Relaxed structures from a DFT study of one Li atom on free-standing graphene with a six-atom hole (one ring) whose 6 rim atoms each carry one F

They can include metastable forms and reference structures, such as a clean host or a free molecule. Learned potentials proposed many of the starting structures, and made any amorphous part.

A slab (C66F6Li), relaxed in r2SCAN+rVV10:
73
Lattice="14.7285 0 0 -7.3642 12.7552 0 0 0 14" pbc="T T F"
F 1.493 0.872 6.141
F 7.355 11.025 6.145
F 13.226 0.865 6.173
C 2.56 1.482 6.762
C 12.164 1.48 6.797
C -0.001 5.675 6.847
C 0 7.091 6.796
C -1.228 7.795 6.791
C 1.226 7.795 6.797
C -1.224 9.209 6.787
C 1.223 9.209 6.799
C 7.36 9.796 6.767
C -2.451 9.918 6.826
C -0.001 9.921 6.792
C -1.228 4.972 6.891
C 1.229 4.973 6.886
C -2.461 5.672 6.927
C 2.459 5.673 6.923
C -2.457 7.084 6.857
C 2.456 7.085 6.863
C -3.684 7.79 6.912
C 3.68 7.789 6.926
C -3.673 9.204 6.865
C 3.671 9.204 6.891
C 2.448 9.917 6.852
C -2.444 11.333 6.865
C 0 11.34 6.86
C 2.444 11.332 6.896
C -1.224 12.05 6.912
C 1.221 12.05 6.93
Li 14.724 -0.001 7.001
C 3.695 0.716 6.979
C 11.03 0.714 7.014
C 2.469 2.846 6.986
C 12.26 2.845 7.012
C -1.229 3.559 7.021
C 1.229 3.562 7.012
C 6.133 9.193 6.992
C 8.591 9.196 6.981
C -4.899 9.911 6.991
C 4.893 9.909 7.018
C -3.669 12.041 6.99
C 3.667 12.039 7.026
C 6.141 0.706 7.076
C 8.586 0.706 7.093
C 4.918 1.424 7.11
C 7.361 1.415 7.146
C 9.806 1.423 7.139
C 3.691 3.551 7.116
C 11.035 3.551 7.138
C 3.681 4.967 7.084
C 11.045 4.966 7.091
C 4.905 5.671 7.146
C 9.819 5.672 7.145
C 4.903 7.083 7.086
C 9.823 7.083 7.076
C 6.133 7.782 7.121
C 8.589 7.783 7.112
C 4.914 2.838 7.156
C 7.362 2.835 7.214
C 9.813 2.838 7.178
C 0.002 2.959 7.235
C 6.139 3.546 7.209
C 8.585 3.546 7.218
C 6.136 4.96 7.211
C 8.59 4.961 7.214
C 7.362 5.665 7.21
C 7.363 7.08 7.158
C -4.803 11.276 7.206
C 4.802 11.274 7.241
F -5.865 11.891 7.828
F 0.009 1.729 7.855
F 5.87 11.884 7.859

A slab (C66F6), relaxed in r2SCAN+rVV10:
72
Lattice="14.7285 0 0 -7.3642 12.7552 0 0 0 14" pbc="T T F"
F 1.481 0.883 6.179
F 13.205 0.888 6.176
F 7.347 11.044 6.181
C 12.163 1.49 6.749
C 2.522 1.489 6.752
C -0.023 7.114 6.816
C -1.248 7.818 6.823
C 1.203 7.818 6.81
C -1.245 9.231 6.83
C 1.2 9.231 6.817
C 7.343 9.84 6.754
C -0.023 9.941 6.823
C -1.248 4.991 6.885
C 1.203 4.991 6.876
C -2.483 5.694 6.922
C -0.023 5.696 6.851
C 2.437 5.694 6.905
C -2.48 7.107 6.876
C 2.435 7.107 6.856
C -3.705 7.811 6.932
C 3.66 7.811 6.906
C -3.696 9.232 6.906
C 3.651 9.232 6.878
C -2.473 9.94 6.875
C 2.428 9.94 6.852
C -2.471 11.354 6.905
C -0.023 11.363 6.877
C 2.426 11.354 6.886
C -1.245 12.072 6.932
C 1.2 12.072 6.922
C 3.672 0.739 6.988
C 11.013 0.739 6.979
C 2.445 2.862 6.973
C 12.238 2.862 6.978
C -1.248 3.58 6.998
C 1.203 3.58 6.992
C 3.66 4.988 7.044
C 4.882 7.105 7.045
C 6.116 9.22 6.976
C 8.568 9.22 6.99
C -4.919 9.937 7.019
C 4.874 9.937 6.995
C -3.693 12.06 7.018
C 3.647 12.06 6.999
C 6.12 0.728 7.066
C 8.564 0.728 7.061
C 4.893 1.445 7.095
C 7.342 1.436 7.112
C 9.791 1.445 7.092
C 4.891 2.859 7.116
C 9.793 2.859 7.121
C 3.668 3.568 7.082
C 11.016 3.567 7.091
C 11.024 4.988 7.06
C 4.884 5.692 7.094
C 9.799 5.692 7.112
C 7.342 7.103 7.118
C 9.802 7.105 7.067
C 6.116 7.808 7.084
C 8.567 7.809 7.097
C 7.342 2.859 7.159
C -0.022 2.961 7.227
C 6.119 3.568 7.152
C 8.564 3.568 7.157
C 6.116 4.981 7.15
C 8.567 4.981 7.159
C 7.342 5.685 7.153
C 4.797 11.307 7.23
C -4.843 11.309 7.25
F -0.021 1.761 7.809
F -5.885 11.911 7.824
F 5.836 11.907 7.811
